Relaxed surfaces of ScFeCo2 (Fm-3m)

Miller indices refer to the conventional cell with roughly a = 6.0 Å. A slab's termination, or an adsorbate's site, needn't be the most stable one. Unless it was free, the lattice is the bulk crystal's, which may come from another functional.

A (110) slab (10 Co, 5 Fe and 5 Sc atoms, net moment 26 μB), relaxed in r2SCAN:
20
Lattice="4.2182 0 0 0 5.9654 0 0 0 23.3363" pbc="T T F"
Sc 0 0 7.239
Co 2.109 1.617 7.544
Co 2.109 4.348 7.544
Fe 0 2.983 7.634
Fe 2.109 0 9.464
Co 0 1.432 9.513
Co 0 4.533 9.513
Sc 2.109 2.983 9.637
Sc 0 0 11.668
Co 2.109 1.461 11.668
Fe 0 2.983 11.668
Co 2.109 4.504 11.668
Sc 2.109 2.983 13.699
Co 0 1.432 13.823
Co 0 4.533 13.823
Fe 2.109 0 13.873
Fe 0 2.983 15.702
Co 2.109 1.617 15.793
Co 2.109 4.348 15.793
Sc 0 0 16.098

A (311) slab (24 Co, 12 Fe and 12 Sc atoms, net moment 64.3 μB), relaxed in r2SCAN:
48
Lattice="7.3061 0 0 2.4354 8.0772 0 0 0 25.6918" pbc="T T F"
Sc 0.054 0.029 7.43
Co 4.872 0.709 8.112
Co 8.308 4.14 8.075
Fe 2.445 1.468 8.54
Fe 3.405 5.533 8.607
Co 7.432 2.109 8.872
Co 8.576 6.342 8.879
Sc 5.024 3.061 9.005
Sc 6.045 6.811 8.964
Co 2.499 3.633 9.728
Co 3.661 7.699 9.669
Fe 6.057 0.395 10.133
Fe 7.302 4.416 10.199
Co 3.69 1.094 10.539
Co 4.834 5.146 10.578
Sc 1.207 1.821 11.112
Sc 2.386 5.9 11.135
Co 6.051 2.595 11.429
Co 7.234 6.622 11.418
Fe 3.683 3.289 11.907
Fe 4.905 7.337 11.892
Co 7.299 0.01 12.414
Co 8.499 4.039 12.396
Sc 4.88 0.731 12.833
Sc 6.079 4.777 12.858
Co 2.46 1.468 13.296
Co 3.66 5.497 13.278
Fe 7.276 2.218 13.784
Fe 8.489 6.248 13.799
Co 4.908 2.912 14.262
Co 6.16 6.962 14.274
Sc 2.446 3.687 14.579
Sc 3.702 7.684 14.557
Co 6.125 0.361 15.114
Co 7.269 4.413 15.153
Fe 3.657 1.091 15.493
Fe 4.902 5.113 15.559
Co 1.154 1.874 15.964
Co 2.427 5.885 16.023
Sc 5.935 2.446 16.686
Sc 7.349 6.773 16.728
Co 3.527 3.399 16.82
Co 4.818 7.242 16.813
Fe 2.684 8.051 17.085
Fe 8.514 4.039 17.151
Co 2.652 1.367 17.617
Co 6.087 4.798 17.58
Sc 3.599 5.478 18.262

A (331) slab (32 Co, 16 Fe and 16 Sc atoms, net moment 82.7 μB), relaxed in r2SCAN with the first 22 atoms held:
64
Lattice="4.2182 0 0 0 18.3866 0 0 0 25.8484" pbc="T T F"
Co 2.109 2.419 11.214
Co 0 11.613 11.214
Sc 0 0.968 11.556
Sc 2.109 10.161 11.556
Co 0 8.709 11.898
Co 2.109 17.903 11.898
Fe 2.109 7.258 12.24
Fe 0 16.451 12.24
Co 0 5.806 12.582
Co 2.109 15 12.582
Sc 2.109 4.355 12.924
Sc 0 13.548 12.924
Co 0 2.903 13.266
Co 2.109 12.096 13.266
Fe 2.109 1.452 13.608
Fe 0 10.645 13.608
Co 0 0 13.951
Co 2.109 9.193 13.951
Sc 0 7.742 14.293
Sc 2.109 16.935 14.293
Co 2.109 6.29 14.635
Co 0 15.483 14.635
Sc 0 0.099 7.496
Co 2.109 16.873 7.948
Co 0 7.758 7.986
Fe 2.109 6.317 8.327
Fe 0 15.536 8.314
Co 2.109 14.158 8.545
Sc 2.109 3.27 8.608
Co 0 4.95 8.576
Sc 0 12.494 8.636
Co 2.109 10.992 9.232
Co 0 1.894 9.279
Fe 2.109 0.484 9.473
Fe 0 9.649 9.602
Co 2.109 8.312 9.707
Co 0 17.459 9.815
Sc 0 6.787 10.246
Sc 2.109 15.966 10.265
Co 2.109 5.253 10.483
Co 0 14.428 10.49
Fe 0 3.855 10.811
Fe 2.109 13.019 10.774
Fe 2.109 14.047 15.038
Fe 0 4.884 15.074
Co 2.109 3.475 15.358
Co 0 12.649 15.365
Sc 0 1.936 15.584
Sc 2.109 11.115 15.603
Co 2.109 0.444 16.034
Co 0 9.591 16.142
Fe 2.109 8.254 16.247
Fe 0 17.419 16.376
Co 0 6.911 16.616
Co 2.109 16.008 16.57
Sc 2.109 5.409 17.212
Sc 0 14.633 17.24
Co 0 3.744 17.303
Co 2.109 12.953 17.272
Fe 2.109 2.366 17.534
Fe 0 11.586 17.522
Co 0 1.03 17.901
Co 2.109 10.145 17.863
Sc 2.109 17.804 18.353

A (111) slab (6 Co, 3 Fe and 3 Sc atoms, net moment 15.5 μB), relaxed in r2SCAN with the first 4 atoms held:
12
Lattice="4.2182 0 0 -2.1091 3.653 0 0 0 24.3713" pbc="T T F"
Sc 0 2.435 10.894
Co 2.109 1.218 11.755
Fe 0 0 12.616
Co 0 2.435 13.477
Sc 0 0 7.424
Co 0 2.435 8.438
Fe 2.109 1.218 9.085
Co 0 0 9.958
Sc 2.109 1.218 14.334
Co 0 0 15.406
Fe 0 2.435 15.973
Co 2.109 1.218 16.761
